Relaxed structures: P-4m2 Ga2AsP(001) [zincblende (100)] on Pnma Sr2Sn(001)

6 cells of Ga2AsP(001) on 2 of Sr2Sn(001), with [1-10] along [010]; the film is strained by +1.1% and −3.3% in the plane and +1.2% along its normal. The learned potential PET-MAD placed the film on the substrate, for up to three pairs of terminations. DFT then relaxed up to 6 Å on each side of the interface, with the rest of the substrate held and the rest of the film rigid, and the same atoms of each slab alone.

The interface (24 As, 48 Ga, 24 P, 20 Sn and 40 Sr atoms), relaxed in r2SCAN+rVV10:
156
Lattice="5.3505 0 0 0 16.7763 0 0 0 60.48" pbc="T T F"
Sr 4.013 3.938 7.354
Sr 4.013 12.326 7.354
Sn 1.337 2.15 8.095
Sr 1.33 7.216 8.068
Sn 1.337 10.538 8.095
Sr 1.33 15.604 8.068
Sr 4.01 1.193 9.768
Sr 4.01 9.581 9.768
Sn 4.008 6.256 9.985
Sn 4.008 14.644 9.985
Sr 1.336 4.05 10.84
Sr 1.336 12.438 10.84
Sr 1.338 8.209 12.206
Sr 1.338 16.598 12.206
Sn 4.013 2.107 12.953
Sn 4.013 10.495 12.953
Sr 4.013 5.503 13.288
Sr 4.013 13.891 13.288
Sr 1.338 2.885 14.774
Sr 1.338 11.273 14.774
Sn 1.338 6.281 15.108
Sn 1.338 14.669 15.108
Sr 4.013 0.179 15.855
Sr 4.013 8.567 15.855
Sr 4.013 4.373 17.245
Sr 4.013 12.761 17.245
Sn 1.338 2.087 17.992
Sn 1.338 10.475 17.992
Sr 1.338 7.079 18.327
Sr 1.338 15.467 18.327
Sr 4.013 1.309 19.813
Sr 4.013 9.697 19.813
Sn 4.013 6.301 20.147
Sn 4.013 14.689 20.147
Sr 1.338 4.015 20.894
Sr 1.338 12.403 20.894
Sr 1.338 8.209 22.284
Sr 1.338 16.598 22.284
Sn 4.013 2.107 23.031
Sn 4.013 10.495 23.031
Sr 4.013 5.503 23.365
Sr 4.013 13.891 23.365
Sr 1.338 2.885 24.851
Sr 1.338 11.273 24.851
Sn 1.338 6.281 25.186
Sn 1.338 14.669 25.186
Sr 4.013 0.179 25.933
Sr 4.013 8.567 25.933
Sr 4.072 12.594 27.227
Sr 3.987 4.248 27.296
Sn 1.391 10.603 28.108
Sn 1.305 2.043 28.184
Sr 1.27 7.388 28.275
Sr 1.417 15.479 28.326
Sn 3.941 6.341 29.726
Sn 4.138 14.457 29.929
Sr 3.997 1.073 30.249
Sr 4.034 9.797 30.384
Sr 1.232 4.471 30.793
Sr 1.353 12.667 30.798
Ga 3.836 7.015 32.192
Ga 4.043 13.436 32.318
P 2.472 8.746 33.02
P 5.167 11.514 33.101
P 0.023 0.098 33.152
P 2.391 3.23 33.325
P 0.007 5.723 33.331
P 2.225 14.447 33.279
Ga 3.901 1.663 33.582
Ga 1.213 7.356 34.532
Ga 3.805 10.076 34.476
Ga 1.167 12.843 34.616
Ga 3.82 15.572 34.6
Ga 1.139 1.673 34.696
Ga 3.865 4.61 34.72
As 5.187 8.733 35.993
As 2.513 11.44 36.039
As 2.531 0.276 36.093
As 5.159 3.105 36.136
As 2.488 5.983 36.107
As 5.161 14.232 36.092
Ga 1.196 4.537 37.54
Ga 3.884 7.344 37.512
Ga 1.158 10.084 37.502
Ga 3.806 12.854 37.523
Ga 1.133 15.646 37.53
Ga 3.831 1.696 37.563
P 5.177 0.306 38.882
P 2.502 3.102 38.882
P 5.177 5.898 38.882
P 2.502 8.694 38.882
P 5.177 11.49 38.882
P 2.502 14.286 38.882
Ga 1.164 1.704 40.239
Ga 3.839 4.5 40.239
Ga 1.164 7.296 40.239
Ga 3.839 10.092 40.239
Ga 1.164 12.888 40.239
Ga 3.839 15.684 40.239
As 2.502 0.306 41.696
As 5.177 3.102 41.696
As 2.502 5.898 41.696
As 5.177 8.694 41.696
As 2.502 11.49 41.696
As 5.177 14.286 41.696
Ga 3.839 1.704 43.152
Ga 1.164 4.5 43.152
Ga 3.839 7.296 43.152
Ga 1.164 10.092 43.152
Ga 3.839 12.888 43.152
Ga 1.164 15.684 43.152
P 5.177 0.306 44.509
P 2.502 3.102 44.509
P 5.177 5.898 44.509
P 2.502 8.694 44.509
P 5.177 11.49 44.509
P 2.502 14.286 44.509
Ga 1.164 1.704 45.867
Ga 3.839 4.5 45.867
Ga 1.164 7.296 45.867
Ga 3.839 10.092 45.867
Ga 1.164 12.888 45.867
Ga 3.839 15.684 45.867
As 2.502 0.306 47.323
As 5.177 3.102 47.323
As 2.502 5.898 47.323
As 5.177 8.694 47.323
As 2.502 11.49 47.323
As 5.177 14.286 47.323
Ga 3.839 1.704 48.78
Ga 1.164 4.5 48.78
Ga 3.839 7.296 48.78
Ga 1.164 10.092 48.78
Ga 3.839 12.888 48.78
Ga 1.164 15.684 48.78
P 5.187 0.304 50.126
P 2.493 3.107 50.126
P 5.187 5.896 50.126
P 2.493 8.699 50.126
P 5.187 11.488 50.126
P 2.493 14.291 50.126
Ga 1.163 1.707 51.522
Ga 3.839 4.503 51.504
Ga 1.163 7.299 51.522
Ga 3.839 10.095 51.504
Ga 1.163 12.891 51.522
Ga 3.839 15.687 51.504
As 2.75 0.541 53.054
As 4.93 2.874 53.053
As 2.75 6.133 53.054
As 4.93 8.466 53.053
As 2.75 11.725 53.054
As 4.93 14.058 53.053
Ga 1.165 4.503 53.176
Ga 1.165 10.095 53.176
Ga 1.165 15.687 53.176

The strained slab of P-4m2 Ga2AsP(001) [zincblende (100)] alone (24 As, 48 Ga and 24 P atoms), relaxed in r2SCAN+rVV10:
96
Lattice="5.3505 0 0 0 16.7763 0 0 0 33.6" pbc="T T F"
Ga 3.842 1.711 6.67
Ga 3.843 7.304 6.669
Ga 3.844 12.895 6.668
P 0.011 0.15 6.855
P 2.325 3.274 6.856
P 0.011 5.743 6.855
P 2.326 8.867 6.855
P 0.012 11.335 6.853
P 2.327 14.457 6.854
Ga 1.169 1.711 8.31
Ga 3.845 4.508 8.286
Ga 1.17 7.304 8.31
Ga 3.846 10.1 8.285
Ga 1.17 12.895 8.309
Ga 3.845 15.691 8.286
As 2.511 0.307 9.769
As 5.179 3.115 9.77
As 2.511 5.9 9.769
As 5.18 8.707 9.769
As 2.511 11.492 9.769
As 5.18 14.299 9.769
Ga 3.846 1.71 11.216
Ga 1.171 4.506 11.218
Ga 3.847 7.302 11.216
Ga 1.172 10.099 11.218
Ga 3.846 12.894 11.216
Ga 1.171 15.69 11.218
P 5.184 0.312 12.57
P 2.509 3.108 12.57
P 5.184 5.904 12.57
P 2.509 8.7 12.57
P 5.184 11.496 12.57
P 2.509 14.292 12.57
Ga 1.172 1.71 13.927
Ga 3.847 4.506 13.927
Ga 1.172 7.302 13.927
Ga 3.847 10.098 13.927
Ga 1.172 12.894 13.927
Ga 3.847 15.69 13.927
As 2.509 0.312 15.383
As 5.184 3.108 15.383
As 2.509 5.904 15.383
As 5.184 8.7 15.383
As 2.509 11.496 15.383
As 5.184 14.292 15.383
Ga 3.847 1.71 16.84
Ga 1.172 4.506 16.84
Ga 3.847 7.302 16.84
Ga 1.172 10.098 16.84
Ga 3.847 12.894 16.84
Ga 1.172 15.69 16.84
P 5.184 0.312 18.197
P 2.509 3.108 18.197
P 5.184 5.904 18.197
P 2.509 8.7 18.197
P 5.184 11.496 18.197
P 2.509 14.292 18.197
Ga 1.172 1.71 19.555
Ga 3.847 4.506 19.555
Ga 1.172 7.302 19.555
Ga 3.847 10.098 19.555
Ga 1.172 12.894 19.555
Ga 3.847 15.69 19.555
As 2.509 0.312 21.011
As 5.184 3.108 21.011
As 2.509 5.904 21.011
As 5.184 8.7 21.011
As 2.509 11.496 21.011
As 5.184 14.292 21.011
Ga 3.847 1.71 22.468
Ga 1.172 4.506 22.468
Ga 3.847 7.302 22.468
Ga 1.172 10.098 22.468
Ga 3.847 12.894 22.468
Ga 1.172 15.69 22.468
P 5.195 0.31 23.814
P 2.501 3.113 23.814
P 5.195 5.902 23.814
P 2.501 8.705 23.814
P 5.195 11.494 23.814
P 2.501 14.297 23.814
Ga 1.171 1.713 25.21
Ga 3.847 4.509 25.192
Ga 1.171 7.306 25.21
Ga 3.847 10.101 25.192
Ga 1.171 12.898 25.21
Ga 3.847 15.693 25.192
As 2.757 0.547 26.742
As 4.937 2.88 26.741
As 2.757 6.139 26.742
As 4.937 8.472 26.741
As 2.757 11.732 26.742
As 4.937 14.064 26.741
Ga 1.172 4.509 26.864
Ga 1.172 10.101 26.864
Ga 1.172 15.693 26.864

The interface (24 As, 48 Ga, 24 P, 20 Sn and 40 Sr atoms), relaxed in r2SCAN+rVV10:
156
Lattice="5.3505 0 0 0 16.7763 0 0 0 60.48" pbc="T T F"
Sr 4.013 3.938 7.333
Sr 4.013 12.326 7.333
Sr 1.33 7.216 8.047
Sr 1.33 15.604 8.047
Sn 1.337 2.15 8.074
Sn 1.337 10.538 8.074
Sr 4.01 1.193 9.747
Sr 4.01 9.581 9.747
Sn 4.008 6.256 9.964
Sn 4.008 14.644 9.964
Sr 1.336 4.05 10.82
Sr 1.336 12.438 10.82
Sr 1.338 8.209 12.185
Sr 1.338 16.598 12.185
Sn 4.013 2.107 12.933
Sn 4.013 10.495 12.933
Sr 4.013 5.503 13.267
Sr 4.013 13.891 13.267
Sr 1.338 2.885 14.753
Sr 1.338 11.273 14.753
Sn 1.338 6.281 15.087
Sn 1.338 14.669 15.087
Sr 4.013 0.179 15.834
Sr 4.013 8.567 15.834
Sr 4.013 4.373 17.224
Sr 4.013 12.761 17.224
Sn 1.338 2.087 17.971
Sn 1.338 10.475 17.971
Sr 1.338 7.079 18.306
Sr 1.338 15.467 18.306
Sr 4.013 1.309 19.792
Sr 4.013 9.697 19.792
Sn 4.013 6.301 20.126
Sn 4.013 14.689 20.126
Sr 1.338 4.015 20.873
Sr 1.338 12.403 20.873
Sr 1.338 8.209 22.263
Sr 1.338 16.598 22.263
Sn 4.013 2.107 23.01
Sn 4.013 10.495 23.01
Sr 4.013 5.503 23.345
Sr 4.013 13.891 23.345
Sr 1.338 2.885 24.831
Sr 1.338 11.273 24.831
Sn 1.338 6.281 25.165
Sn 1.338 14.669 25.165
Sr 4.013 0.179 25.912
Sr 4.013 8.567 25.912
Sr 4.015 12.61 27.14
Sr 4.026 4.246 27.298
Sn 1.351 2.037 28.127
Sn 1.355 10.676 28.111
Sr 1.343 7.448 28.232
Sr 1.351 15.474 28.311
Sn 4.051 6.488 29.674
Sn 4.049 14.37 29.765
Sr 3.954 1.041 30.348
Sr 4.093 9.877 30.252
Sr 1.424 4.439 30.607
Sr 1.305 12.546 31.07
Ga 3.208 7.158 32.018
Ga 3.652 14.354 32.263
Ga 4.684 3.327 32.449
As 1.666 8.827 32.948
As 4.197 11.864 33.03
As 1.982 2.781 33.204
As 4.935 16.533 33.272
As 4.569 5.706 33.364
As 1.396 14.755 33.461
Ga 3.069 10.145 34.535
Ga 0.548 7.34 34.646
Ga 0.336 12.891 34.737
Ga 0.552 1.586 34.786
Ga 3.037 4.4 34.778
Ga 3.179 15.708 34.904
P 4.448 8.728 35.957
P 1.739 11.468 36.011
P 4.494 3.037 36.085
P 1.785 5.903 36.088
P 1.848 0.305 36.23
P 4.418 14.219 36.192
Ga 0.45 4.487 37.434
Ga 3.159 7.305 37.404
Ga 0.425 10.061 37.403
Ga 3.176 1.728 37.502
Ga 3.059 12.808 37.46
Ga 0.447 15.646 37.477
As 4.462 0.284 38.899
As 1.787 3.08 38.899
As 4.462 5.876 38.899
As 1.787 8.672 38.899
As 4.462 11.468 38.899
As 1.787 14.264 38.899
Ga 0.449 1.682 40.355
Ga 3.124 4.478 40.355
Ga 0.449 7.274 40.355
Ga 3.124 10.07 40.355
Ga 0.449 12.866 40.355
Ga 3.124 15.662 40.355
P 1.787 0.284 41.712
P 4.462 3.08 41.712
P 1.787 5.876 41.712
P 4.462 8.672 41.712
P 1.787 11.468 41.712
P 4.462 14.264 41.712
Ga 3.124 1.682 43.07
Ga 0.449 4.478 43.07
Ga 3.124 7.274 43.07
Ga 0.449 10.07 43.07
Ga 3.124 12.866 43.07
Ga 0.449 15.662 43.07
As 4.462 0.284 44.526
As 1.787 3.08 44.526
As 4.462 5.876 44.526
As 1.787 8.672 44.526
As 4.462 11.468 44.526
As 1.787 14.264 44.526
Ga 0.449 1.682 45.983
Ga 3.124 4.478 45.983
Ga 0.449 7.274 45.983
Ga 3.124 10.07 45.983
Ga 0.449 12.866 45.983
Ga 3.124 15.662 45.983
P 1.787 0.284 47.34
P 4.462 3.08 47.34
P 1.787 5.876 47.34
P 4.462 8.672 47.34
P 1.787 11.468 47.34
P 4.462 14.264 47.34
Ga 3.124 1.682 48.698
Ga 0.449 4.478 48.698
Ga 3.124 7.274 48.698
Ga 0.449 10.07 48.698
Ga 3.124 12.866 48.698
Ga 0.449 15.662 48.698
As 4.468 0.29 50.14
As 1.784 3.078 50.14
As 4.468 5.882 50.14
As 1.784 8.67 50.14
As 4.468 11.474 50.14
As 1.784 14.262 50.14
Ga 0.45 1.686 51.63
Ga 3.127 4.48 51.604
Ga 0.45 7.278 51.63
Ga 3.127 10.073 51.604
Ga 0.45 12.871 51.63
Ga 3.127 15.665 51.604
P 1.969 0.45 53.056
P 4.281 2.919 53.058
P 1.969 6.042 53.056
P 4.281 8.511 53.058
P 1.969 11.635 53.056
P 4.281 14.103 53.058
Ga 0.452 4.479 53.179
Ga 0.452 10.071 53.179
Ga 0.452 15.663 53.179

The strained slab of P-4m2 Ga2AsP(001) [zincblende (100)] alone (24 As, 48 Ga and 24 P atoms), relaxed in r2SCAN+rVV10:
96
Lattice="5.3505 0 0 0 16.7763 0 0 0 33.6" pbc="T T F"
Ga 3.115 1.677 6.689
Ga 3.117 7.27 6.688
Ga 3.116 12.862 6.687
As 4.701 0.049 6.857
As 1.534 3.307 6.857
As 4.702 5.643 6.856
As 1.535 8.9 6.856
As 4.702 11.235 6.855
As 1.534 14.492 6.855
Ga 0.443 1.678 8.417
Ga 3.119 4.474 8.4
Ga 0.444 7.271 8.417
Ga 3.119 10.067 8.399
Ga 0.443 12.863 8.416
Ga 3.118 15.657 8.4
P 1.79 0.283 9.78
P 4.448 3.073 9.78
P 1.79 5.875 9.779
P 4.447 8.666 9.78
P 1.79 11.468 9.78
P 4.448 14.257 9.78
Ga 3.119 1.678 11.137
Ga 0.444 4.474 11.126
Ga 3.119 7.27 11.137
Ga 0.444 10.067 11.126
Ga 3.119 12.862 11.137
Ga 0.444 15.658 11.126
As 4.456 0.28 12.581
As 1.781 3.076 12.581
As 4.456 5.872 12.581
As 1.781 8.668 12.581
As 4.456 11.464 12.581
As 1.781 14.26 12.581
Ga 0.443 1.678 14.037
Ga 3.118 4.474 14.037
Ga 0.443 7.27 14.037
Ga 3.118 10.066 14.037
Ga 0.443 12.862 14.037
Ga 3.118 15.658 14.037
P 1.781 0.28 15.395
P 4.456 3.076 15.395
P 1.781 5.872 15.395
P 4.456 8.668 15.395
P 1.781 11.464 15.395
P 4.456 14.26 15.395
Ga 3.118 1.678 16.753
Ga 0.443 4.474 16.753
Ga 3.118 7.27 16.753
Ga 0.443 10.066 16.753
Ga 3.118 12.862 16.753
Ga 0.443 15.658 16.753
As 4.456 0.28 18.209
As 1.781 3.076 18.209
As 4.456 5.872 18.209
As 1.781 8.668 18.209
As 4.456 11.464 18.209
As 1.781 14.26 18.209
Ga 0.443 1.678 19.665
Ga 3.118 4.474 19.665
Ga 0.443 7.27 19.665
Ga 3.118 10.066 19.665
Ga 0.443 12.862 19.665
Ga 3.118 15.658 19.665
P 1.781 0.28 21.023
P 4.456 3.076 21.023
P 1.781 5.872 21.023
P 4.456 8.668 21.023
P 1.781 11.464 21.023
P 4.456 14.26 21.023
Ga 3.118 1.678 22.38
Ga 0.443 4.474 22.38
Ga 3.118 7.27 22.38
Ga 0.443 10.066 22.38
Ga 3.118 12.862 22.38
Ga 0.443 15.658 22.38
As 4.463 0.286 23.822
As 1.778 3.074 23.822
As 4.463 5.878 23.822
As 1.778 8.666 23.822
As 4.463 11.47 23.822
As 1.778 14.258 23.822
Ga 0.444 1.682 25.312
Ga 3.121 4.476 25.287
Ga 0.444 7.274 25.312
Ga 3.121 10.068 25.287
Ga 0.444 12.866 25.312
Ga 3.121 15.66 25.287
P 1.963 0.446 26.739
P 4.276 2.915 26.741
P 1.963 6.038 26.739
P 4.276 8.507 26.741
P 1.963 11.63 26.739
P 4.276 14.099 26.741
Ga 0.447 4.475 26.861
Ga 0.447 10.067 26.861
Ga 0.447 15.659 26.861
